Relaxed structures from a DFT study of the reaction F* + H* → HF(g) (recombinative desorption) at the two atoms of one dimer (Ge-F and Ge-H) on otherwise H-covered Si(001)-2×1

They can include metastable forms and reference structures, such as a clean host or a free molecule. Learned potentials proposed many of the starting structures, and made any amorphous part.

A slab (FGe2H47Si110), relaxed in r2SCAN+rVV10 with the first 64 atoms held:
160
Lattice="15.3748 0 0 0 15.3748 0 0 0 25" pbc="T T F"
H 1.922 0.789 6
H 5.766 0.789 6
H 9.609 0.789 6
H 13.453 0.789 6
H 1.922 3.055 6
H 5.766 3.055 6
H 9.609 3.055 6
H 13.453 3.055 6
H 1.922 4.633 6
H 5.766 4.633 6
H 9.609 4.633 6
H 13.453 4.633 6
H 1.922 6.899 6
H 5.766 6.899 6
H 9.609 6.899 6
H 13.453 6.899 6
H 1.922 8.476 6
H 5.766 8.476 6
H 9.609 8.476 6
H 13.453 8.476 6
H 1.922 10.742 6
H 5.766 10.742 6
H 9.609 10.742 6
H 13.453 10.742 6
H 1.922 12.32 6
H 5.766 12.32 6
H 9.609 12.32 6
H 13.453 12.32 6
H 1.922 14.586 6
H 5.766 14.586 6
H 9.609 14.586 6
H 13.453 14.586 6
Si 1.922 1.922 6.968
Si 5.766 1.922 6.968
Si 9.609 1.922 6.968
Si 13.453 1.922 6.968
Si 1.922 5.766 6.968
Si 5.766 5.766 6.968
Si 9.609 5.766 6.968
Si 13.453 5.766 6.968
Si 1.922 9.609 6.968
Si 5.766 9.609 6.968
Si 9.609 9.609 6.968
Si 13.453 9.609 6.968
Si 1.922 13.453 6.968
Si 5.766 13.453 6.968
Si 9.609 13.453 6.968
Si 13.453 13.453 6.968
Si 0 1.922 8.327
Si 3.844 1.922 8.327
Si 7.687 1.922 8.327
Si 11.531 1.922 8.327
Si 0 5.766 8.327
Si 3.844 5.766 8.327
Si 7.687 5.766 8.327
Si 11.531 5.766 8.327
Si 0 9.609 8.327
Si 3.844 9.609 8.327
Si 7.687 9.609 8.327
Si 11.531 9.609 8.327
Si 0 13.453 8.327
Si 3.844 13.453 8.327
Si 7.687 13.453 8.327
Si 11.531 13.453 8.327
Si 3.877 0 9.684
Si 7.654 0 9.683
Si 11.565 0 9.683
Si 15.343 0 9.683
Si 3.874 3.842 9.681
Si 7.655 3.844 9.685
Si 11.563 3.844 9.684
Si 15.343 3.843 9.682
Si 3.877 7.687 9.685
Si 7.657 7.687 9.687
Si 11.562 7.687 9.688
Si 15.341 7.687 9.685
Si 3.874 11.533 9.681
Si 7.655 11.531 9.685
Si 11.563 11.531 9.684
Si 15.343 11.532 9.682
Si 1.922 0 10.958
Si 9.61 0 10.955
Si 1.922 3.843 10.958
Si 9.609 3.845 10.961
Si 1.922 7.687 10.959
Si 9.609 7.687 10.969
Si 1.921 11.532 10.958
Si 9.609 11.529 10.961
Si 5.765 0 11.126
Si 13.455 0 11.124
Si 5.761 3.838 11.119
Si 13.456 3.84 11.122
Si 5.768 7.687 11.128
Si 13.452 7.687 11.129
Si 5.761 11.537 11.12
Si 13.456 11.535 11.122
Si 1.923 1.922 12.274
Si 9.61 1.92 12.273
Si 1.922 5.765 12.274
Si 9.613 5.765 12.287
Si 1.922 9.61 12.274
Si 9.613 9.61 12.287
Si 1.922 13.453 12.274
Si 9.61 13.454 12.273
Si 5.764 1.921 12.528
Si 13.455 1.921 12.526
Si 5.754 5.756 12.52
Si 13.46 5.758 12.524
Si 5.754 9.618 12.52
Si 13.46 9.617 12.524
Si 5.764 13.454 12.527
Si 13.455 13.454 12.526
Si 0.11 1.921 13.767
Si 3.734 1.922 13.768
Si 7.797 1.915 13.765
Si 11.424 1.915 13.764
Si 7.777 5.712 13.76
Si 11.438 5.737 13.769
Si 0.112 5.764 13.768
Si 3.731 5.764 13.77
Si 0.112 9.61 13.768
Si 3.731 9.61 13.77
Si 11.438 9.637 13.77
Si 7.777 9.663 13.76
Si 0.11 13.453 13.768
Si 3.734 13.453 13.768
Si 7.798 13.46 13.765
Si 11.424 13.459 13.764
Si 0.718 0 14.987
Si 3.126 0 14.988
Si 8.406 0 14.987
Si 10.814 0 14.987
Si 0.718 3.842 14.988
Si 3.126 3.842 14.99
Si 8.41 3.82 15
Si 10.818 3.827 14.994
Si 0.72 7.687 14.986
Si 3.129 7.687 14.99
Ge 8.397 7.687 14.961
Ge 10.892 7.687 15.036
Si 0.718 11.532 14.988
Si 3.126 11.532 14.99
Si 10.818 11.548 14.994
Si 8.41 11.555 15
H 0.182 0 16.38
H 3.662 0.001 16.381
H 7.869 -0.001 16.379
H 11.353 0 16.379
H 0.18 3.843 16.38
H 3.663 3.843 16.382
H 7.868 3.823 16.389
H 11.358 3.826 16.385
H 0.182 7.687 16.378
H 3.664 7.687 16.383
H 0.18 11.531 16.381
H 3.663 11.532 16.382
H 11.357 11.549 16.386
H 7.867 11.552 16.389
H 11.409 7.687 16.479
F 7.743 7.687 16.597
